Relaxed structures from a DFT study of an interstitial O2 molecule in amorphous In-Zn oxide (In:Zn = 1:3)

They can include metastable forms and reference structures, such as a clean host or a free molecule. Learned potentials proposed many of the starting structures, and made any amorphous part.

A periodic cell (In18O83Zn54, charge -2), relaxed in HSE06:
155
Lattice="12.3963 0 0 0 12.3963 0 0 0 12.3963" pbc="T T T"
O 2.668 4.461 0.136
Zn 5.463 2.218 0.198
In 10.124 6.777 0.213
O 1.701 7.172 0.2
O 10.486 2.127 0.296
Zn 7.335 4.364 0.323
O 11.104 8.704 0.266
O 3.816 9.69 0.297
O 1.614 1.504 0.365
O 9.141 4.967 0.589
Zn 4.991 11.188 0.651
Zn 8.715 2.205 1.07
Zn 0.611 5.652 1.051
Zn 3.182 7.992 1.149
Zn 12.303 2.07 1.233
O 1.204 10.195 1.179
O 4.699 0.695 1.251
O 5.724 3.801 1.341
O 4.643 6.608 1.338
Zn 6.983 8.815 1.423
Zn 12.237 11.521 1.401
O 8.744 7.99 1.614
O 6.601 10.714 1.607
In 8.545 11.252 1.579
Zn 2.796 0.979 1.849
In 3.764 4.685 1.824
O 12.073 3.87 1.913
O 11.344 6.492 2.028
O 8.042 0.712 2.124
Zn 10.478 8.933 2.105
O 10.441 10.9 2.241
In 10.185 4.609 2.396
Zn 6.084 0.415 2.643
O 1.986 5.537 2.638
O 12.104 0.63 2.664
O 8.57 3.352 2.744
O 3.327 8.372 3.035
Zn 2.017 9.884 2.956
O 2.24 2.421 3.219
O 6.832 5.983 3.18
O 2.336 11.909 3.229
Zn 0.906 4.023 3.437
In 5.16 7.256 3.362
In 6.447 3.979 3.459
O 6.648 8.708 3.544
O 4.407 4.305 3.74
In 8.318 7.337 3.696
Zn 8.43 1.717 3.792
Zn 10.76 12.073 3.821
O 6.498 1.961 3.911
O 0.748 8.456 3.894
O 10.075 8.499 3.943
O 9.751 5.673 4.16
In 11.537 6.946 4.156
O 5.528 11.74 4.188
In 1.044 1.015 4.252
In 2.207 6.867 4.295
Zn 3.474 2.99 4.703
Zn 6.694 10.309 4.736
Zn 3.653 11.645 4.662
O 9.843 1.069 4.846
O 12.348 2.826 4.844
O 8.555 10.977 4.77
O 0.572 5.567 4.905
O 4.155 6.763 5.101
O 11.771 10.918 5.173
Zn 5.791 0.937 5.377
O 3.894 1.187 5.442
O 2.872 10.084 5.473
Zn 8.419 5.154 5.596
In 10.066 9.788 5.57
O 6.591 4.348 5.711
Zn 10.686 2.545 5.796
In 0.844 9.384 5.803
O 8.046 7.079 5.869
Zn 8.699 0.014 6.108
O 1.204 0.521 6.247
Zn 0.728 4.007 6.2
O 11.447 7.782 6.154
O 2.596 3.46 6.442
Zn 5.26 5.634 6.355
O 9.244 3.681 6.528
O 1.897 7.598 6.452
In 3.779 8.632 6.617
O 7.16 1.028 6.715
O 6.216 10.315 6.733
Zn 9.728 7.177 6.864
Zn 7.376 3.01 6.969
Zn 12.246 11.815 7.057
In 2.841 1.33 7.224
Zn 0.322 6.643 7.202
O 5.353 7.503 7.23
O 9.174 9.043 7.265
O 10.099 11.749 7.334
In 7.131 8.592 7.497
O 11.23 2.339 7.713
O 0.572 10.086 7.735
O 0.05 4.794 7.862
Zn 6.126 11.963 7.869
Zn 10.459 4.175 8.129
O 4.186 0.081 8.237
Zn 2.828 4.252 8.249
O 4.628 4.987 8.272
O 9.876 6.095 8.403
Zn 10.539 0.796 8.598
O 3.318 9.172 8.592
Zn 9.442 10.44 8.619
Zn 0.379 2.284 8.824
O 7.134 3.698 8.794
O 2.315 2.369 8.948
Zn 5.107 6.761 9.028
Zn 1.536 8.635 8.984
O 12.378 0.165 9.108
O 7.072 7.209 9.138
O 0.183 7.282 9.119
Zn 3.296 10.977 9.195
O 7.741 10.046 9.429
O 6.623 0.697 9.474
Zn 10.724 7.682 9.531
Zn 0.009 10.677 9.593
In 8.273 5.543 9.717
Zn 5.438 3.977 9.782
O 10.743 9.652 9.793
O 2.116 4.898 9.946
Zn 0.274 5.478 9.892
O 9.308 0.687 9.997
In 7.992 2.264 10.028
O 9.567 3.81 10.012
Zn 4.649 0.774 10.09
O 5.073 10.547 10.184
Zn 7.515 11.65 10.523
Zn 7.731 8.476 10.569
O 0.199 2.611 10.743
O 4.27 7.085 10.728
O 1.225 9.624 10.699
O 2.652 12.146 10.681
O 9.253 7.228 10.794
O 4.478 2.584 10.879
Zn 0.831 0.559 11.03
In 2.293 2.993 11.14
O 6.584 5.142 11.075
Zn 4.729 8.92 11.139
O 5.511 11.526 11.167
Zn 2.725 6.086 11.335
Zn 10.945 3.665 11.448
Zn 10.251 0.53 11.641
Zn 10.478 10.189 11.61
O 11.758 5.47 11.654
O 11.798 11.801 11.891
O 7.394 2.392 12.032
O 6.466 8.327 12.027
Zn 2.313 10.725 11.961
O 8.915 11.312 11.958
Zn 5.68 6.525 12.08
Zn 0.59 8.696 12.302

A periodic cell (In18O81Zn54), relaxed in r2SCAN:
153
Lattice="12.3963 0 0 0 12.3963 0 0 0 12.3963" pbc="T T T"
Zn 5.484 2.046 0.129
O 10.427 2.127 0.219
O 2.511 4.517 0.181
In 10.116 6.841 0.194
O 1.785 7.24 0.22
O 11.148 8.735 0.271
Zn 5.138 11.333 0.329
O 1.56 1.468 0.352
Zn 7.249 4.439 0.409
O 9.082 5.053 0.606
Zn 0.64 5.685 1.016
Zn 3.354 8.175 0.958
O 1.245 10.251 1.121
Zn 12.243 2.038 1.202
Zn 8.723 2.203 1.15
O 4.689 6.645 1.246
Zn 6.962 8.833 1.194
O 4.642 0.679 1.319
O 5.669 3.731 1.342
Zn 12.235 11.537 1.409
O 8.725 8.061 1.54
O 6.556 10.699 1.504
In 8.522 11.199 1.686
Zn 2.766 0.946 1.839
O 12.035 3.863 1.822
In 3.776 4.704 1.775
O 11.374 6.547 2.056
Zn 10.514 8.952 2.103
O 8.018 0.696 2.17
O 10.466 10.916 2.3
In 10.184 4.653 2.404
Zn 6.038 0.43 2.667
O 12.082 0.657 2.678
O 1.911 5.477 2.668
O 8.587 3.349 2.792
O 3.362 8.453 2.873
Zn 2.012 9.922 2.92
O 2.246 2.397 3.21
O 6.849 5.946 3.17
Zn 0.913 3.912 3.314
In 5.179 7.266 3.298
O 2.289 11.902 3.267
In 6.428 3.934 3.472
O 6.685 8.69 3.469
In 8.347 7.329 3.604
O 4.39 4.38 3.747
Zn 8.449 1.697 3.838
O 10.082 8.533 3.937
Zn 10.783 12.085 3.868
O 6.523 1.924 4.025
O 0.839 8.557 3.998
In 2.242 6.938 4.132
O 9.806 5.691 4.2
In 11.573 7.031 4.201
O 5.554 11.731 4.215
In 1.029 1.025 4.284
Zn 6.67 10.243 4.637
Zn 3.677 11.647 4.617
Zn 3.494 3 4.667
O 12.324 2.958 4.808
O 8.508 10.946 4.815
O 9.85 1.049 4.918
O 4.094 6.86 5.049
O 0.669 5.886 5.192
O 11.822 10.982 5.303
O 3.919 1.202 5.422
Zn 5.818 0.868 5.485
Zn 8.399 5.098 5.567
In 10.087 9.815 5.622
O 2.953 10.164 5.584
O 6.55 4.293 5.735
Zn 10.688 2.576 5.818
O 8.125 7.025 5.805
In 0.953 9.514 5.934
Zn 8.639 0.003 6.137
Zn 0.775 4.102 6.152
O 11.476 8.024 6.227
O 1.158 0.693 6.316
Zn 5.079 5.489 6.258
O 2.632 3.524 6.412
O 9.165 3.634 6.54
O 5.937 9.936 6.58
In 3.952 8.754 6.723
Zn 9.802 7.23 6.863
O 7.047 0.749 6.963
Zn 7.308 2.923 6.99
O 1.966 7.916 7.027
Zn 12.207 11.976 7.13
In 2.916 1.398 7.208
Zn 0.385 6.688 7.176
O 5.259 7.247 7.22
In 7.088 8.26 7.198
O 9.038 9.051 7.29
O 10.055 11.741 7.358
O 11.105 2.341 7.77
O 0.017 4.804 7.845
O 1.036 10.483 7.889
Zn 6.014 11.473 7.851
Zn 10.441 4.238 8.089
Zn 2.768 4.252 8.265
O 4.619 4.82 8.262
O 4.255 12.387 8.277
O 9.852 6.148 8.394
Zn 10.345 0.808 8.643
Zn 9.193 10.499 8.596
Zn 0.319 2.301 8.787
O 6.983 3.304 8.838
Zn 2.755 11.108 8.815
O 2.259 2.336 8.933
O 3.671 9.357 8.907
Zn 5.118 6.565 9.018
Zn 1.692 8.573 8.974
O 0.135 7.341 9.115
O 7.053 7.276 9.088
O 12.17 0.207 9.182
O 7.35 10.452 9.278
Zn 10.72 7.793 9.509
Zn 12.335 10.682 9.596
O 10.605 9.773 9.712
Zn 5.376 3.839 9.785
In 8.329 5.75 9.833
O 2.049 4.903 9.939
Zn 0.216 5.533 9.854
O 9.013 0.674 10.028
O 9.629 4.012 10.05
Zn 4.256 0.688 10.182
In 8.186 2.539 10.256
Zn 7.607 8.694 10.36
O 2.505 12.162 10.531
O 4.224 7.022 10.642
O 1.191 9.594 10.632
O 0.151 2.65 10.729
Zn 4.483 8.987 10.663
Zn 7.491 11.764 10.743
O 9.211 7.478 10.785
O 4.368 2.571 10.905
Zn 0.697 0.615 11.027
O 6.62 5.157 11.031
O 5.773 0.004 11.2
In 2.231 3.025 11.166
Zn 2.673 6.096 11.319
Zn 11.021 3.731 11.514
Zn 10.471 10.162 11.598
Zn 10.154 0.477 11.653
O 11.747 5.562 11.663
O 6.332 8.493 11.776
Zn 5.685 6.63 11.944
Zn 2.256 10.78 11.871
O 11.741 11.8 11.906
O 8.914 11.257 12.023
O 7.409 2.472 12.135
Zn 0.625 8.699 12.287
O 3.909 9.833 12.32
